Relaxed crystal structures

CdZnGe2Sb4 (I-4), relaxed in r2SCAN:
{"group": "I-4", "cell": {"a": 6.253, "c": 12.281}, "sites": [["Cd", "2a", 0, 0, 0], ["Zn", "2c", 0, 0.5, 0.25], ["Ge", "2b", 0, 0, 0.5], ["Ge", "2d", 0, 0.5, 0.75], ["Sb", "8g", 0.2419, 0.2395, 0.6292]]}

HgZnGe2As4 (I-4), relaxed in r2SCAN:
{"group": "I-4", "cell": {"a": 5.817, "c": 11.313}, "sites": [["Hg", "2a", 0, 0, 0], ["Zn", "2c", 0, 0.5, 0.25], ["Ge", "2b", 0, 0, 0.5], ["Ge", "2d", 0, 0.5, 0.75], ["As", "8g", 0.2357, 0.238, 0.63]]}

CdZnSn2As4 (I-4), relaxed in r2SCAN:
{"group": "I-4", "cell": {"a": 5.994, "c": 11.932}, "sites": [["Cd", "2a", 0, 0, 0], ["Zn", "2c", 0, 0.5, 0.25], ["Sn", "2b", 0, 0, 0.5], ["Sn", "2d", 0, 0.5, 0.75], ["As", "8g", 0.2595, 0.2377, 0.6301]]}
